Relaxed point defects in Ti4MoC4 (I4/m)

Each is one defect in a periodic cell, named by the atoms that it adds and removes. Nearby atoms may have rearranged, and its site needn't be the most stable one. Unless it was free, the lattice is the bulk crystal's, which may come from another functional.

One interstitial Si atom (C32Mo8SiTi32), relaxed in r2SCAN with the lattice free:
73
Lattice="-6.8386 6.8386 0 6.8386 6.8386 0 0 -6.8386 -8.7257" pbc="T T T"
C -0.648 -4.818 -8.713
Ti 1.311 -4.182 -8.709
Ti -1.276 -2.697 -8.704
C 0.697 -2.077 -8.685
Ti -4.154 -1.303 -8.709
Ti 2.705 -1.303 -8.704
C -2.05 -0.689 -8.685
C 4.827 -0.676 -8.713
Mo 0.018 -0.01 -8.659
C -4.791 0.656 -8.713
C 2.086 0.67 -8.685
Ti -2.669 1.284 -8.704
Ti 4.19 1.283 -8.709
C -0.661 2.058 -8.685
Ti 1.312 2.678 -8.704
Ti -1.275 4.162 -8.709
C 0.684 4.799 -8.713
Mo 0.018 6.829 -8.706
C -1.37 -2.758 -6.54
Ti 0.77 -2.149 -6.537
C 2.766 -1.397 -6.54
Ti -2.121 -0.761 -6.537
Ti -4.681 0.742 -6.537
Ti 2.157 0.742 -6.537
C -2.73 1.378 -6.54
C 4.109 1.378 -6.533
Ti -0.734 2.13 -6.537
Ti 6.105 2.13 -6.537
C -5.433 2.738 -6.533
C 1.406 2.738 -6.54
Mo -3.401 3.41 -6.537
Mo 3.437 3.41 -6.537
C -1.37 4.081 -6.533
Ti 0.77 4.69 -6.537
C 2.766 5.441 -6.533
Ti -2.121 6.077 -6.537
C 0.684 -2.039 -4.36
C -2.012 -0.676 -4.36
Mo 0.018 -0.01 -4.367
C 2.048 0.656 -4.36
Ti -2.649 1.283 -4.364
Ti 4.169 1.284 -4.369
C -0.648 2.02 -4.36
Ti -5.527 2.678 -4.369
Ti 1.311 2.657 -4.364
Ti -1.276 4.142 -4.369
Ti 5.564 4.162 -4.364
C 0.697 4.761 -4.389
Ti -4.154 5.536 -4.364
Ti 2.705 5.535 -4.369
C -2.05 6.15 -4.389
Mo 0.018 6.829 -4.414
C 2.086 7.508 -4.389
C -0.661 8.897 -4.389
Ti 2.144 0.728 -2.174
C -2.684 1.391 -2.174
Ti -0.719 2.116 -2.174
C 1.419 2.693 -2.174
Mo -3.401 3.41 -2.174
Mo 3.437 3.41 -2.174
C -1.372 4.058 -2.174
C 5.456 4.127 -2.174
Ti 0.8 4.609 -2.174
Ti -6.083 4.703 -2.174
C -4.118 5.428 -2.174
C 2.789 5.439 -2.174
Ti -2.202 6.047 -2.174
Ti 4.731 6.092 -2.174
Si 0.018 6.829 -2.174
Ti 2.238 7.611 -2.174
C -2.753 8.219 -2.174
Ti -0.764 9.049 -2.174
C 1.408 9.6 -2.174
